Relaxed structures from a DFT study of these cases:
- HfCl4 adsorbed on a full inhibitor layer of benzotriazole (bound by benzotriazole → C6H4N3* + ½ H2; 4.7 per nm²) on bare Cu(111)
- the reaction HfCl4 → HfCl3* + Cl* at a full inhibitor layer of benzotriazole (bound by benzotriazole → C6H4N3* + ½ H2; 4.7 per nm²) on bare Cu(111)
- HfCl4 adsorbed on a full inhibitor layer of benzotriazole (bound by benzotriazole → C6H4N3* + ½ H2; 4.7 per nm²), less one molecule per cell, on bare Cu(111)
- the reaction HfCl4 → HfCl3* + Cl* at a full inhibitor layer of benzotriazole (bound by benzotriazole → C6H4N3* + ½ H2; 4.7 per nm²), less one molecule per cell, on bare Cu(111)

They can include metastable forms and reference structures, such as a clean host or a free molecule. Learned potentials proposed many of the starting structures, and made any amorphous part.

A slab (C36Cu108H24N18), relaxed in r2SCAN+rVV10 with the first 54 atoms held:
186
Lattice="13.0813 0 0 -6.5407 11.3288 0 0 0 27.5" pbc="T T F"
Cu 2.907 0 6
Cu 7.267 0 6
Cu 11.628 0 6
Cu 0.727 1.259 6
Cu 5.087 1.259 6
Cu 9.448 1.259 6
Cu -1.454 2.518 6
Cu 2.907 2.518 6
Cu 7.267 2.518 6
Cu 0.727 3.776 6
Cu 5.087 3.776 6
Cu 9.448 3.776 6
Cu -1.454 5.035 6
Cu 2.907 5.035 6
Cu 7.267 5.035 6
Cu -3.634 6.294 6
Cu 0.727 6.294 6
Cu 5.087 6.294 6
Cu -1.454 7.553 6
Cu 2.907 7.553 6
Cu 7.267 7.553 6
Cu -3.634 8.811 6
Cu 0.727 8.811 6
Cu 5.087 8.811 6
Cu -5.814 10.07 6
Cu -1.453 10.07 6
Cu 2.907 10.07 6
Cu 1.454 0 8.055
Cu 5.814 0 8.055
Cu 10.174 0 8.055
Cu -0.727 1.259 8.055
Cu 3.634 1.259 8.055
Cu 7.994 1.259 8.055
Cu 1.454 2.518 8.055
Cu 5.814 2.518 8.055
Cu 10.174 2.518 8.055
Cu -0.727 3.776 8.055
Cu 3.634 3.776 8.055
Cu 7.994 3.776 8.055
Cu -2.907 5.035 8.055
Cu 1.454 5.035 8.055
Cu 5.814 5.035 8.055
Cu -0.727 6.294 8.055
Cu 3.634 6.294 8.055
Cu 7.994 6.294 8.055
Cu -2.907 7.553 8.055
Cu 1.454 7.553 8.055
Cu 5.814 7.553 8.055
Cu -5.087 8.811 8.055
Cu -0.727 8.811 8.055
Cu 3.634 8.811 8.055
Cu -2.907 10.07 8.055
Cu 1.454 10.07 8.055
Cu 5.814 10.07 8.055
Cu 4.367 0.003 10.109
Cu 2.169 1.246 10.073
Cu 6.526 1.22 10.126
Cu 10.92 1.248 10.118
Cu -0.026 2.5 10.081
Cu 4.378 2.507 10.132
Cu 8.701 2.523 10.088
Cu 2.182 3.773 10.099
Cu 6.518 3.77 10.079
Cu -0.039 5.017 10.104
Cu 8.718 5.028 10.104
Cu -2.197 6.273 10.075
Cu 2.192 6.275 10.106
Cu 6.507 6.308 10.148
Cu 0.011 7.549 10.095
Cu 4.349 7.539 10.074
Cu -2.207 8.799 10.091
Cu 2.175 8.797 10.15
Cu 6.551 8.782 10.1
Cu -4.358 10.047 10.08
Cu 0.019 10.047 10.11
Cu 4.336 10.081 10.128
Cu 2.174 11.313 10.068
Cu 6.53 11.307 10.092
Cu 10.887 3.759 10.163
Cu 4.35 5.019 10.168
Cu 8.715 7.537 10.157
Cu 9.452 1.265 12.034
Cu 2.891 0.003 12.09
Cu 0.76 1.247 12.088
Cu 2.882 2.464 12.092
Cu 7.23 2.491 12.083
Cu 0.692 3.75 12.082
Cu 7.237 5.037 12.069
Cu 0.714 6.248 12.08
Cu -3.61 6.302 12.142
Cu -1.455 7.555 12.054
Cu 2.921 7.578 12.132
Cu 5.103 8.82 12.055
Cu -1.434 10.044 12.077
Cu -5.792 10.053 12.081
Cu 7.306 0.005 12.154
Cu 5.06 1.143 12.235
Cu -1.451 2.556 12.199
Cu 9.329 3.684 12.169
Cu 5.093 3.813 12.192
Cu 2.808 4.905 12.202
Cu -1.428 5.084 12.21
Cu 5.066 6.338 12.218
Cu 7.234 7.504 12.249
Cu 0.666 8.686 12.219
Cu -3.562 8.87 12.19
Cu 2.929 10.102 12.184
Cu 5.11 11.256 12.195
N 3.784 6.766 13.838
N 1.747 10.504 13.842
N -2.618 5.407 13.853
N 12.048 0.544 14.021
N -0.959 1.904 13.999
N 5.487 3.155 13.996
N 9.611 4.335 13.993
N 3.048 5.613 14.021
N -4.224 8.764 14.019
N 5.334 1.806 14.068
N 7.832 7.877 14.109
N 1.009 9.36 14.05
H 9.617 1.552 14.8
H 4.996 9.198 14.842
H -0.987 7.52 14.973
N 12.474 0.022 15.14
C -2.423 5.884 15.119
C 3.831 7.367 15.067
C 1.941 11.048 15.081
C -0.442 2.27 15.2
N 9.251 4.121 15.216
H -0.189 4.43 15.153
N 2.644 5.453 15.238
H 6.083 5.727 15.156
H -2.361 10.656 15.151
N 5.479 1.335 15.276
C 5.753 3.574 15.256
N 7.414 7.702 15.332
C -3.984 9.201 15.277
N 0.731 9.156 15.297
C 9.147 0.87 15.499
C 4.435 8.545 15.5
C -1.603 6.898 15.612
C -0.096 3.517 15.728
C 6.02 4.841 15.775
C -3.064 10.123 15.782
C -0.239 1.072 15.924
C 3.114 6.528 15.943
C 9.887 5.067 15.972
C 1.293 10.19 15.992
C 5.732 2.418 16.067
C -4.898 8.516 16.109
C 4.304 8.847 16.839
C 9.161 1.117 16.855
C 0.411 3.522 17.008
C -1.592 7.067 16.981
C 6.235 4.916 17.133
C -3.092 10.331 17.143
C 0.277 1.095 17.225
H 9.664 2.005 17.219
H 4.751 9.763 17.209
C 2.99 6.844 17.299
C 5.946 2.512 17.447
H 0.701 4.467 17.449
C 9.891 5.262 17.356
H -0.965 7.845 17.399
C 1.304 10.456 17.363
C -4.906 8.732 17.491
H 6.447 5.883 17.573
H -2.402 11.047 17.576
C 3.598 8.006 17.727
H 0.443 0.176 17.772
C 8.525 0.255 17.775
C 0.586 2.332 17.75
C -2.377 6.267 17.84
C 6.19 3.769 17.96
H 9.285 4.643 18.005
H 2.449 6.195 17.977
C -3.995 9.642 17.987
H 5.932 1.63 18.075
H 7.48 8.206 18.135
H 0.81 9.794 18.063
H 8.566 0.5 18.83
H 0.996 2.398 18.751
H 3.524 8.295 18.769
H -2.338 6.455 18.907
H 6.359 3.887 19.025
H -3.968 9.842 19.053

A slab (C36Cl4Cu108H24HfN18), relaxed in r2SCAN+rVV10 with the first 54 atoms held:
191
Lattice="13.0813 0 0 -6.5407 11.3288 0 0 0 30" pbc="T T F"
Cu 2.907 0 6
Cu 7.267 0 6
Cu 11.628 0 6
Cu 0.727 1.259 6
Cu 5.087 1.259 6
Cu 9.448 1.259 6
Cu -1.454 2.518 6
Cu 2.907 2.518 6
Cu 7.267 2.518 6
Cu 0.727 3.776 6
Cu 5.087 3.776 6
Cu 9.448 3.776 6
Cu -1.454 5.035 6
Cu 2.907 5.035 6
Cu 7.267 5.035 6
Cu -3.634 6.294 6
Cu 0.727 6.294 6
Cu 5.087 6.294 6
Cu -1.454 7.553 6
Cu 2.907 7.553 6
Cu 7.267 7.553 6
Cu -3.634 8.811 6
Cu 0.727 8.811 6
Cu 5.087 8.811 6
Cu -5.814 10.07 6
Cu -1.453 10.07 6
Cu 2.907 10.07 6
Cu 1.454 0 8.056
Cu 5.814 0 8.056
Cu 10.174 0 8.056
Cu -0.727 1.259 8.056
Cu 3.634 1.259 8.056
Cu 7.994 1.259 8.056
Cu 1.454 2.518 8.056
Cu 5.814 2.518 8.056
Cu 10.174 2.518 8.056
Cu -0.727 3.776 8.056
Cu 3.634 3.776 8.056
Cu 7.994 3.776 8.056
Cu -2.907 5.035 8.056
Cu 1.454 5.035 8.056
Cu 5.814 5.035 8.056
Cu -0.727 6.294 8.056
Cu 3.634 6.294 8.056
Cu 7.994 6.294 8.056
Cu -2.907 7.553 8.056
Cu 1.454 7.553 8.056
Cu 5.814 7.553 8.056
Cu -5.087 8.811 8.056
Cu -0.727 8.811 8.056
Cu 3.634 8.811 8.056
Cu -2.907 10.07 8.056
Cu 1.454 10.07 8.056
Cu 5.814 10.07 8.056
Cu 0.008 0.003 10.079
Cu 4.344 0.003 10.106
Cu 6.514 1.232 10.111
Cu 10.874 1.247 10.087
Cu 2.18 1.264 10.145
Cu 0.007 2.49 10.095
Cu 8.715 2.491 10.112
Cu 2.198 3.775 10.107
Cu 6.531 3.767 10.068
Cu 10.897 3.768 10.11
Cu -0.028 5.01 10.109
Cu 8.748 5.019 10.129
Cu 2.166 6.278 10.059
Cu 6.51 6.3 10.125
Cu -0.016 7.54 10.085
Cu 4.348 7.515 10.108
Cu 8.717 7.505 10.102
Cu -2.191 8.775 10.079
Cu 2.161 8.8 10.127
Cu 6.532 8.791 10.063
Cu -4.367 10.052 10.081
Cu -0.017 10.061 10.106
Cu 4.332 10.056 10.063
Cu 2.146 11.317 10.106
Cu 4.351 2.518 10.166
Cu 4.374 5.027 10.161
Cu -2.192 6.254 10.197
Cu 7.295 5.058 12.049
Cu 5.091 11.29 12.047
Cu 7.251 2.501 12.061
Cu 11.636 2.463 12.076
Cu 0.723 3.759 12.074
Cu 2.876 5.055 12.112
Cu 0.687 6.274 12.072
Cu 2.863 7.564 12.105
Cu 7.229 7.599 12.102
Cu -3.637 8.798 12.065
Cu 0.701 8.787 12.139
Cu 5.057 8.832 12.07
Cu -1.497 10.023 12.084
Cu 2.917 10.037 12.14
Cu 7.229 10.058 12.064
Cu -3.671 11.284 12.128
Cu 0.665 1.183 12.2
Cu 5.025 1.181 12.177
Cu 9.467 1.193 12.162
Cu 2.918 2.578 12.211
Cu 9.373 3.706 12.152
Cu 5.148 3.847 12.186
Cu -1.449 7.537 12.152
Cu 0.636 11.291 12.178
Cu -1.402 4.992 12.277
Cu -3.594 6.276 12.31
Cu 5.155 6.352 12.294
N 3.009 6.151 13.762
N 7.862 7.778 13.915
N 2.702 11.28 13.888
N 1.185 1.555 14.048
N 5.755 3.095 13.956
N 10.059 3.514 13.959
N 5.375 1.82 14.061
N 2.181 2.481 14.065
N -1.819 4.151 14.054
N 1.388 11.204 14.121
N 4.256 6.454 14.214
N 8.997 7.068 14.155
Cl -0.509 8.447 14.401
Cl -3.077 10.485 14.464
H 5.467 11.209 14.635
N 2.056 6.303 14.664
H 6.933 5.516 14.909
N 7.398 8.422 14.952
N 9.664 2.966 15.077
C 6.346 3.448 15.135
C 3.343 11.072 15.077
N 0.811 1.17 15.233
N 5.674 1.327 15.252
C -1.431 4.002 15.346
C 2.438 2.715 15.378
N 1.143 10.934 15.397
C 4.699 11.062 15.383
H 3.951 4.259 15.466
C 4.077 6.819 15.512
C -3.814 7.275 15.472
C 6.896 4.654 15.565
H 0.417 5.111 15.551
C 2.688 6.712 15.786
Hf -1.019 10.486 15.836
H -1.984 6.216 15.938
C 6.285 2.319 15.969
C 10.63 3.263 15.989
C 3.305 3.598 16.024
C 8.248 8.122 15.97
C 1.573 1.874 16.113
C -0.349 4.534 16.055
C 2.348 10.873 16.052
C -2.797 6.816 16.311
H 6.024 7.248 16.354
C 4.97 7.155 16.539
C 5.027 10.889 16.707
C 7.374 4.685 16.858
H 6.074 10.898 16.979
C 2.167 6.929 17.067
H 7.815 5.596 17.246
H 1.106 6.845 17.248
C 6.771 2.355 17.278
C -4.88 8.497 17.318
C 10.68 3.013 17.365
C 3.291 3.598 17.402
C -0.348 4.324 17.417
C 2.692 10.714 17.398
C 1.569 1.883 17.511
Cl 4.191 0.038 17.579
C -2.864 7.177 17.64
Cl -0.138 9.132 17.597
C 7.306 3.555 17.699
H 7.42 9.152 17.683
C 4.038 10.728 17.697
H 9.909 2.426 17.848
C 4.444 7.359 17.793
H 6.703 1.5 17.937
H 3.951 4.275 17.932
H 0.46 4.73 18.011
H 0.901 1.241 18.071
C 2.436 2.75 18.137
C -1.35 3.565 18.062
C 3.059 7.252 18.059
C -3.892 8.004 18.142
H 1.941 10.573 18.161
H -2.088 6.834 18.313
H 5.117 7.61 18.606
H 7.689 3.639 18.709
H 4.345 10.605 18.73
H -1.279 3.413 19.133
H 2.699 7.432 19.066
H 2.469 2.785 19.22
H -3.881 8.276 19.19

A slab (C36Cl4Cu108H24HfN18), relaxed in r2SCAN+rVV10 with the first 54 atoms held:
191
Lattice="13.0813 0 0 -6.5407 11.3288 0 0 0 30" pbc="T T F"
Cu 2.907 0 6
Cu 7.267 0 6
Cu 11.628 0 6
Cu 0.727 1.259 6
Cu 5.087 1.259 6
Cu 9.448 1.259 6
Cu -1.454 2.518 6
Cu 2.907 2.518 6
Cu 7.267 2.518 6
Cu 0.727 3.776 6
Cu 5.087 3.776 6
Cu 9.448 3.776 6
Cu -1.454 5.035 6
Cu 2.907 5.035 6
Cu 7.267 5.035 6
Cu -3.634 6.294 6
Cu 0.727 6.294 6
Cu 5.087 6.294 6
Cu -1.454 7.553 6
Cu 2.907 7.553 6
Cu 7.267 7.553 6
Cu -3.634 8.811 6
Cu 0.727 8.811 6
Cu 5.087 8.811 6
Cu -5.814 10.07 6
Cu -1.453 10.07 6
Cu 2.907 10.07 6
Cu 1.454 0 8.056
Cu 5.814 0 8.056
Cu 10.174 0 8.056
Cu -0.727 1.259 8.056
Cu 3.634 1.259 8.056
Cu 7.994 1.259 8.056
Cu 1.454 2.518 8.056
Cu 5.814 2.518 8.056
Cu 10.174 2.518 8.056
Cu -0.727 3.776 8.056
Cu 3.634 3.776 8.056
Cu 7.994 3.776 8.056
Cu -2.907 5.035 8.056
Cu 1.454 5.035 8.056
Cu 5.814 5.035 8.056
Cu -0.727 6.294 8.056
Cu 3.634 6.294 8.056
Cu 7.994 6.294 8.056
Cu -2.907 7.553 8.056
Cu 1.454 7.553 8.056
Cu 5.814 7.553 8.056
Cu -5.087 8.811 8.056
Cu -0.727 8.811 8.056
Cu 3.634 8.811 8.056
Cu -2.907 10.07 8.056
Cu 1.454 10.07 8.056
Cu 5.814 10.07 8.056
Cu 4.368 0.012 10.106
Cu 6.522 1.225 10.148
Cu 10.869 1.238 10.107
Cu 2.173 1.264 10.092
Cu -0.017 2.498 10.076
Cu 8.723 2.479 10.149
Cu 2.161 3.762 10.106
Cu 6.548 3.762 10.067
Cu 10.871 3.759 10.104
Cu -0.021 5.028 10.095
Cu 4.368 5.006 10.095
Cu 8.731 5.027 10.093
Cu -2.191 6.27 10.092
Cu 2.164 6.282 10.117
Cu 6.546 6.31 10.105
Cu 0.008 7.541 10.098
Cu 4.311 7.533 10.117
Cu -2.202 8.809 10.075
Cu 6.535 8.778 10.097
Cu 4.336 10.045 10.064
Cu -4.363 10.059 10.07
Cu 0.021 10.055 10.11
Cu 6.521 11.315 10.075
Cu 4.372 2.509 10.15
Cu 8.708 7.545 10.16
Cu 2.164 8.769 10.176
Cu 2.168 11.312 10.161
Cu -1.465 7.568 12.044
Cu 7.246 10.054 12.049
Cu 2.891 0.014 12.087
Cu 0.73 1.194 12.107
Cu 11.602 2.445 12.077
Cu 7.234 2.511 12.096
Cu 0.732 3.737 12.1
Cu -1.505 5.042 12.135
Cu 2.946 4.995 12.079
Cu 7.273 5.078 12.052
Cu 0.663 6.249 12.127
Cu 5.102 6.278 12.099
Cu 5.1 8.772 12.086
Cu -3.588 8.881 12.14
Cu 2.92 9.971 12.117
Cu -1.47 10.075 12.063
Cu 5.106 11.284 12.067
Cu 7.256 0.053 12.22
Cu 2.873 2.507 12.169
Cu 9.346 3.718 12.157
Cu 5.144 3.828 12.158
Cu -3.598 6.355 12.154
Cu 0.673 8.766 12.193
Cu 4.998 1.202 12.271
Cu 9.459 1.26 12.303
Cu 2.975 7.473 12.314
Cu 7.202 7.535 12.303
Cl -0.795 3.595 13.888
N 3.572 10.469 13.875
N 5.755 3.178 14.023
N 9.17 4.427 14.012
N 9.774 5.641 13.976
N 1.191 6.28 13.99
N -4.171 8.816 13.986
N 10.204 0.479 14.109
N 2.448 6.788 14.128
N 0.447 9.411 14.055
N 0.644 10.753 14.098
N 5.194 1.99 14.17
N 7.764 8.11 14.164
Cl 2.483 3.328 14.575
Cl 0.718 0.4 14.729
H 6.804 5.684 14.938
N 3.972 9.722 14.867
H -1.956 10.394 14.88
N 0.652 5.89 15.1
N 9.088 3.927 15.214
H -1.686 7.692 15.185
N 0.484 8.843 15.229
C -3.847 9.342 15.171
C 5.858 3.757 15.256
C -2.933 5.914 15.25
C 10.703 0.58 15.376
N 7.342 8.146 15.408
C 0.858 11.056 15.403
N 4.87 1.759 15.453
H 7.894 1.847 15.519
C 2.721 6.705 15.459
C -2.789 10.193 15.548
Hf 2.721 1.226 15.669
C 6.413 4.971 15.654
C -2.163 6.941 15.801
H 4.728 7.466 15.778
C 4.346 10.586 15.845
H 10.904 2.68 15.852
C 9.68 4.839 16.037
C 7.729 0.918 16.055
C 1.574 6.136 16.063
C -4.839 8.905 16.084
C 0.747 9.838 16.115
C 11.038 1.669 16.188
C 5.314 2.845 16.177
C 3.837 7.047 16.227
C -2.736 10.535 16.916
C 6.452 5.21 17.008
C 4.864 10.322 17.119
C -1.96 6.903 17.162
H -1.869 11.07 17.294
C 7.912 0.847 17.419
C 11.552 1.396 17.436
C 9.887 4.814 17.422
C 1.501 5.898 17.438
H 6.892 6.134 17.36
C -4.783 9.287 17.428
C 5.345 3.101 17.549
H 4.987 9.302 17.458
C 0.945 9.778 17.5
C 3.741 6.827 17.586
H -1.35 7.672 17.623
Cl 2.069 2.019 17.757
C -3.732 10.1 17.819
C 11.737 0.076 17.901
C 5.935 4.286 17.939
H 0.619 5.443 17.873
H 8.189 1.747 17.956
H 9.52 3.992 18.024
C -2.486 5.865 17.966
H 0.903 8.831 18.025
H -1.246 2.224 18.076
H 7.545 8.965 18.135
C 1.251 10.963 18.135
C 2.598 6.261 18.19
H 4.584 7.079 18.221
H 4.943 2.402 18.269
H -3.666 10.429 18.848
H 5.609 11.249 18.891
H 5.994 4.52 18.995
H -2.296 5.884 19.033
H 1.438 10.966 19.203
H 2.596 6.098 19.262

A slab (C36Cl4Cu108H24HfN18), relaxed in r2SCAN+rVV10 with the first 54 atoms held:
191
Lattice="13.0813 0 0 -6.5407 11.3288 0 0 0 30" pbc="T T F"
Cu 2.907 0 6
Cu 7.267 0 6
Cu 11.628 0 6
Cu 0.727 1.259 6
Cu 5.087 1.259 6
Cu 9.448 1.259 6
Cu -1.454 2.518 6
Cu 2.907 2.518 6
Cu 7.267 2.518 6
Cu 0.727 3.776 6
Cu 5.087 3.776 6
Cu 9.448 3.776 6
Cu -1.454 5.035 6
Cu 2.907 5.035 6
Cu 7.267 5.035 6
Cu -3.634 6.294 6
Cu 0.727 6.294 6
Cu 5.087 6.294 6
Cu -1.454 7.553 6
Cu 2.907 7.553 6
Cu 7.267 7.553 6
Cu -3.634 8.811 6
Cu 0.727 8.811 6
Cu 5.087 8.811 6
Cu -5.814 10.07 6
Cu -1.453 10.07 6
Cu 2.907 10.07 6
Cu 1.454 0 8.056
Cu 5.814 0 8.056
Cu 10.174 0 8.056
Cu -0.727 1.259 8.056
Cu 3.634 1.259 8.056
Cu 7.994 1.259 8.056
Cu 1.454 2.518 8.056
Cu 5.814 2.518 8.056
Cu 10.174 2.518 8.056
Cu -0.727 3.776 8.056
Cu 3.634 3.776 8.056
Cu 7.994 3.776 8.056
Cu -2.907 5.035 8.056
Cu 1.454 5.035 8.056
Cu 5.814 5.035 8.056
Cu -0.727 6.294 8.056
Cu 3.634 6.294 8.056
Cu 7.994 6.294 8.056
Cu -2.907 7.553 8.056
Cu 1.454 7.553 8.056
Cu 5.814 7.553 8.056
Cu -5.087 8.811 8.056
Cu -0.727 8.811 8.056
Cu 3.634 8.811 8.056
Cu -2.907 10.07 8.056
Cu 1.454 10.07 8.056
Cu 5.814 10.07 8.056
Cu 6.54 1.229 10.078
Cu 10.867 1.238 10.125
Cu 2.17 1.26 10.078
Cu -0.028 2.502 10.075
Cu 4.353 2.53 10.114
Cu 8.724 2.493 10.147
Cu 2.15 3.757 10.116
Cu 6.507 3.766 10.1
Cu 10.871 3.764 10.129
Cu -0.031 5.021 10.122
Cu 4.358 5.007 10.099
Cu 8.721 5.024 10.099
Cu -2.181 6.264 10.086
Cu 2.168 6.278 10.106
Cu 6.554 6.303 10.104
Cu 0.02 7.531 10.106
Cu 4.333 7.531 10.11
Cu 8.715 7.548 10.141
Cu -2.193 8.802 10.074
Cu 6.545 8.779 10.103
Cu 0.027 10.042 10.099
Cu 4.353 10.034 10.054
Cu -4.359 10.058 10.058
Cu -2.178 11.32 10.059
Cu 2.172 11.318 10.138
Cu 6.519 11.313 10.08
Cu 2.175 8.77 10.153
Cu -1.44 7.584 12.039
Cu 2.919 0.03 12.064
Cu 0.731 1.198 12.094
Cu 5.046 1.254 12.07
Cu 11.593 2.441 12.103
Cu 7.188 2.518 12.083
Cu 0.749 3.72 12.128
Cu 2.917 4.985 12.079
Cu 7.23 5.02 12.08
Cu 5.11 6.243 12.088
Cu -3.6 6.359 12.109
Cu 5.141 8.744 12.107
Cu -3.569 8.892 12.124
Cu 2.93 9.993 12.077
Cu -5.798 10.065 12.055
Cu -1.458 10.097 12.054
Cu 5.121 11.259 12.079
Cu 7.219 0.078 12.152
Cu 2.877 2.475 12.164
Cu 9.319 3.721 12.183
Cu -1.501 5.042 12.198
Cu 0.674 6.24 12.151
Cu 3.001 7.482 12.242
Cu 0.723 8.759 12.201
Cu 9.401 1.289 12.304
Cu 5.069 3.763 12.315
Cu 7.233 7.492 12.272
N 3.846 10.617 13.701
Cl -0.65 3.464 13.947
N -3.007 5.66 13.883
N 9.405 4.478 14.014
N 1.311 6.251 13.991
N -4.203 8.878 13.954
N 0.514 10.809 13.994
N 2.578 6.761 14.054
N 7.824 8.053 14.134
N 0.65 9.459 14.059
N 10.022 0.496 14.195
N 4.608 3.588 14.293
N 3.599 2.82 14.607
N 4.496 9.845 14.561
H 6.82 5.333 14.797
H -2.245 10.769 14.838
H -1.447 7.829 14.963
Cl 0.844 0.567 15.058
C -2.658 6.037 15.143
N 0.806 5.958 15.148
H 6.989 2.095 15.176
N 9.279 4.099 15.248
C -3.885 9.381 15.164
N 0.767 9.015 15.278
C 0.549 11.257 15.269
C 5.178 4.078 15.441
C 2.888 6.79 15.377
N 7.449 7.976 15.387
C 10.46 0.49 15.48
C 6.277 4.91 15.635
C -1.909 7.109 15.627
H 4.914 7.55 15.557
C -2.926 10.318 15.554
C 4.556 10.568 15.701
C 7.04 1.216 15.808
N 3.464 2.766 15.961
C 9.908 5.047 16.004
C 1.753 6.298 16.062
C 4.026 7.21 16.072
C -4.789 8.792 16.076
C 0.714 10.113 16.083
H 9.886 2.384 16.33
C 10.383 1.442 16.504
C 4.444 3.558 16.52
Hf 1.896 1.653 16.833
C 6.619 5.188 16.941
C 5.149 10.259 16.932
C -2.9 10.65 16.901
C -1.734 7.178 16.993
Cl 0.354 3.314 17.126
H 7.46 5.84 17.135
H 5.654 9.316 17.069
C 7.141 1.311 17.181
H -2.118 11.307 17.274
C 10.094 5.124 17.389
C 3.952 7.177 17.448
H -1.146 7.99 17.404
C -4.717 9.089 17.439
C 1.691 6.286 17.46
C 0.828 10.227 17.474
H 7.135 2.291 17.64
C 10.959 1.116 17.71
C 4.78 3.857 17.839
C -3.771 10.014 17.832
C -2.273 6.206 17.863
C 5.077 11.211 17.923
C 7.299 0.171 18.002
H 9.697 4.362 18.05
C 5.884 4.669 18.02
H 0.802 5.944 17.971
H 4.811 7.488 18.031
C 2.801 6.741 18.138
H 0.992 9.35 18.089
H 7.716 8.605 18.159
H 10.923 1.832 18.523
H 4.211 3.476 18.675
H -2.1 6.306 18.929
H -3.663 10.25 18.88
H 5.52 11.012 18.894
H 6.183 4.927 19.03
H 7.397 0.312 19.072
Cl 2.409 1.523 19.137
H 2.803 6.753 19.222

A slab (C36Cu108H24N18), relaxed in r2SCAN+rVV10 with the first 54 atoms held:
186
Lattice="13.0813 0 0 -6.5407 11.3288 0 0 0 27.5" pbc="T T F"
Cu 2.907 0 6
Cu 7.267 0 6
Cu 11.628 0 6
Cu 0.727 1.259 6
Cu 5.087 1.259 6
Cu 9.448 1.259 6
Cu -1.454 2.518 6
Cu 2.907 2.518 6
Cu 7.267 2.518 6
Cu 0.727 3.776 6
Cu 5.087 3.776 6
Cu 9.448 3.776 6
Cu -1.454 5.035 6
Cu 2.907 5.035 6
Cu 7.267 5.035 6
Cu -3.634 6.294 6
Cu 0.727 6.294 6
Cu 5.087 6.294 6
Cu -1.454 7.553 6
Cu 2.907 7.553 6
Cu 7.267 7.553 6
Cu -3.634 8.811 6
Cu 0.727 8.811 6
Cu 5.087 8.811 6
Cu -5.814 10.07 6
Cu -1.453 10.07 6
Cu 2.907 10.07 6
Cu 1.454 0 8.055
Cu 5.814 0 8.055
Cu 10.174 0 8.055
Cu -0.727 1.259 8.055
Cu 3.634 1.259 8.055
Cu 7.994 1.259 8.055
Cu 1.454 2.518 8.055
Cu 5.814 2.518 8.055
Cu 10.174 2.518 8.055
Cu -0.727 3.776 8.055
Cu 3.634 3.776 8.055
Cu 7.994 3.776 8.055
Cu -2.907 5.035 8.055
Cu 1.454 5.035 8.055
Cu 5.814 5.035 8.055
Cu -0.727 6.294 8.055
Cu 3.634 6.294 8.055
Cu 7.994 6.294 8.055
Cu -2.907 7.553 8.055
Cu 1.454 7.553 8.055
Cu 5.814 7.553 8.055
Cu -5.087 8.811 8.055
Cu -0.727 8.811 8.055
Cu 3.634 8.811 8.055
Cu -2.907 10.07 8.055
Cu 1.454 10.07 8.055
Cu 5.814 10.07 8.055
Cu 6.542 1.219 10.099
Cu 10.876 1.24 10.074
Cu 2.186 1.274 10.108
Cu -0.009 2.499 10.063
Cu 4.346 2.528 10.126
Cu 8.727 2.487 10.126
Cu 2.181 3.758 10.117
Cu 6.516 3.763 10.093
Cu 10.868 3.773 10.106
Cu -0.041 5.025 10.101
Cu 4.357 5.016 10.098
Cu 8.727 5.025 10.106
Cu -2.197 6.282 10.082
Cu 2.166 6.275 10.108
Cu 6.552 6.304 10.108
Cu 0.011 7.533 10.105
Cu 4.33 7.538 10.105
Cu -2.204 8.811 10.087
Cu 6.553 8.781 10.112
Cu 0.02 10.044 10.109
Cu -4.362 10.056 10.078
Cu 4.34 10.054 10.091
Cu -2.186 11.324 10.076
Cu 6.528 11.308 10.085
Cu 8.718 7.544 10.173
Cu 2.177 8.775 10.174
Cu 2.171 11.299 10.165
Cu -1.428 2.532 12.044
Cu -1.475 7.581 12.043
Cu 2.9 0.018 12.09
Cu 11.671 0.008 12.08
Cu 0.711 1.237 12.107
Cu 5.054 1.25 12.082
Cu 7.23 2.494 12.08
Cu 0.684 3.727 12.083
Cu 2.92 4.989 12.097
Cu 7.27 5.023 12.079
Cu 0.633 6.21 12.123
Cu 5.118 6.275 12.086
Cu 5.12 8.781 12.089
Cu -5.819 10.088 12.094
Cu -1.474 10.1 12.075
Cu 7.232 0.057 12.21
Cu 9.48 1.254 12.206
Cu 9.355 3.679 12.167
Cu 5.144 3.8 12.207
Cu -1.505 5.036 12.181
Cu -3.615 6.322 12.172
Cu 2.98 7.47 12.242
Cu 0.682 8.728 12.186
Cu -3.594 8.887 12.178
Cu 2.919 9.945 12.182
Cu 2.829 2.471 12.268
Cu 7.226 7.496 12.285
N 10.418 0.523 13.844
N -2.735 5.447 13.869
N 1.346 5.996 13.91
N 9.621 4.283 14.009
N 2.581 6.579 13.979
N -4.237 8.817 14.01
N 0.616 9.366 14.041
N 3.582 10.512 13.964
N 3.442 2.811 14.119
N 4.584 3.548 14.059
N 7.835 7.92 14.143
N 0.615 10.725 14.053
H -1.204 2.896 14.66
C 11.283 0.805 14.864
N 0.929 5.511 15.043
H -1.23 7.64 14.977
N 4.184 9.949 14.969
H -2.315 10.686 15.041
C -2.441 5.846 15.143
C -1.085 1.962 15.199
N 9.443 3.933 15.24
N 0.86 8.837 15.207
N 3.158 2.399 15.324
C 5.061 3.615 15.324
H 6.854 4.845 15.258
C 2.959 6.474 15.281
C -3.903 9.216 15.259
C 0.904 11.087 15.326
H 7.617 1.93 15.355
N 7.511 7.699 15.389
H 4.924 7.388 15.454
C -1.702 6.92 15.633
C 4.922 10.925 15.572
C -2.949 10.128 15.723
C 7.674 1.005 15.915
C 6.183 4.249 15.866
C 1.902 5.809 15.947
C 10.071 4.881 16.001
C 4.101 6.901 15.96
C 4.154 2.88 16.122
C -4.744 8.492 16.134
C 1.048 9.882 16.056
C -0.186 1.857 16.24
H 0.421 2.717 16.495
C 5.809 10.845 16.651
C -0.015 0.652 16.96
C -1.55 6.993 17.001
C -2.86 10.279 17.09
C 8.036 0.995 17.245
C 6.374 4.102 17.221
H 5.945 9.914 17.186
C 1.943 5.583 17.327
C 4.125 6.67 17.318
C -2.85 4.966 17.388
H -0.969 7.806 17.418
C 1.405 9.891 17.409
C 4.365 2.744 17.5
C -4.633 8.652 17.52
H -2.13 10.97 17.497
H 8.241 1.939 17.735
H 7.227 4.583 17.685
H 0.715 0.62 17.759
H 1.123 5.087 17.832
C -2.117 6.032 17.866
H 4.997 6.976 17.885
C 5.482 3.356 18.026
H 9.813 4.212 18.043
C 3.062 6.03 17.996
H 1.541 8.962 17.951
C -3.689 9.55 17.975
C 1.624 11.124 17.984
H 3.668 2.189 18.116
H 7.823 8.087 18.199
H -1.962 6.137 18.934
H -3.568 9.699 19.041
H 1.925 11.183 19.024
H 5.683 3.274 19.088
H 3.144 5.876 19.065
